Relaxed structures: Si/Si0.46875Ge0.53125 on Si(110)

Each layer is strained to the substrate's lattice, and an alloy is one quasirandom cell.

A superlattice of the two layers (Ge34Si94), relaxed in r2SCAN:
128
Lattice="7.682 0 0 0 10.864 0 0 0 31.1856" pbc="T T T"
Si 1.922 9.498 0.942
Si 0.009 0.003 0.956
Si 1.919 4.068 0.962
Si 5.761 4.095 0.981
Si 0.006 5.421 0.979
Si 3.832 5.432 0.952
Si 5.762 9.527 0.975
Si 3.834 10.854 0.983
Si 0.002 1.359 2.877
Si 3.839 1.36 2.888
Si 1.921 2.713 2.88
Si 5.761 2.714 2.879
Si 0.002 6.796 2.881
Si 3.839 6.795 2.869
Si 1.92 8.15 2.87
Si 5.763 8.15 2.877
Si -0.001 0.001 4.795
Si 3.842 0 4.803
Si 1.921 4.079 4.793
Si 5.762 4.075 4.796
Si -0.001 5.434 4.798
Si 3.842 5.435 4.79
Si 1.921 9.509 4.792
Si 5.762 9.506 4.798
Si 0.001 1.361 6.712
Si 3.841 1.361 6.718
Si 1.921 2.719 6.712
Si 5.762 2.719 6.716
Si 0 6.791 6.719
Si 3.841 6.791 6.712
Si 1.921 8.149 6.712
Si 5.762 8.148 6.715
Si 0.001 0 8.628
Si 3.841 0.001 8.635
Si 1.921 4.076 8.631
Si 5.762 4.077 8.634
Si 0.001 5.434 8.641
Si 3.841 5.434 8.634
Si 1.921 9.507 8.633
Si 5.762 9.508 8.632
Si 0 1.357 10.546
Si 1.92 2.714 10.547
Si 5.762 2.714 10.548
Si 3.841 1.358 10.553
Si 0 6.795 10.562
Si 3.841 6.794 10.555
Si 1.921 8.151 10.557
Si 5.762 8.151 10.551
Si 3.842 0 12.474
Si 1.921 4.081 12.458
Si 5.762 4.077 12.461
Si 0 5.43 12.479
Si 3.842 5.429 12.47
Si 1.921 9.51 12.479
Si 5.762 9.509 12.469
Si 0 10.863 12.464
Si 0.002 1.38 14.36
Si 3.84 1.378 14.374
Si 1.92 2.719 14.364
Si 5.762 2.719 14.372
Si 0.001 6.788 14.402
Si 3.841 6.788 14.388
Si 1.922 8.13 14.382
Si 5.76 8.128 14.367
Ge 0.005 0.032 16.322
Ge 1.921 4.089 16.322
Ge 5.762 4.096 16.328
Si 3.838 5.474 16.331
Ge 5.76 9.469 16.333
Ge 3.836 0.045 16.353
Si 0.005 5.484 16.359
Ge 1.921 9.448 16.372
Ge 0.001 1.351 18.349
Si 3.838 1.352 18.336
Si 0.028 6.746 18.343
Ge 1.949 2.754 18.36
Ge 5.732 2.755 18.361
Ge 3.812 6.746 18.356
Si 1.894 8.134 18.37
Ge 5.791 8.134 18.363
Si 1.919 4.079 20.34
Si 5.761 4.115 20.313
Si 0.011 5.422 20.287
Si 1.921 9.439 20.318
Si 5.762 9.489 20.314
Ge 0.013 10.84 20.349
Ge 3.829 10.841 20.277
Si 3.828 5.42 20.351
Si 0.029 1.371 22.279
Ge 3.813 1.37 22.272
Si 1.893 2.746 22.264
Ge 5.792 2.749 22.261
Ge 0.025 6.756 22.276
Si 3.814 6.756 22.282
Si 1.947 8.135 22.267
Ge 5.73 8.138 22.261
Ge 0.014 0.034 24.243
Ge 1.919 4.079 24.247
Si 3.828 5.471 24.242
Ge 3.828 0.035 24.298
Ge 5.761 4.114 24.272
Si 0.012 5.471 24.29
Ge 1.921 9.437 24.273
Ge 5.762 9.488 24.271
Ge 0.003 1.351 26.274
Si 3.835 1.355 26.267
Ge 1.949 2.754 26.29
Ge 5.731 2.753 26.288
Si 0.031 6.746 26.259
Ge 3.81 6.746 26.266
Si 1.893 8.132 26.278
Ge 5.792 8.132 26.285
Si 5.761 4.112 28.243
Si 0.011 5.424 28.202
Si 1.921 9.438 28.226
Si 5.762 9.486 28.239
Ge 3.829 10.842 28.201
Si 1.919 4.078 28.271
Si 3.829 5.426 28.266
Ge 0.013 10.842 28.274
Si 0.027 1.353 30.224
Ge 3.814 1.352 30.211
Si 1.894 2.745 30.206
Ge 5.791 2.748 30.199
Ge 0.025 6.761 30.186
Si 3.816 6.761 30.199
Si 1.947 8.155 30.191
Ge 5.732 8.159 30.206
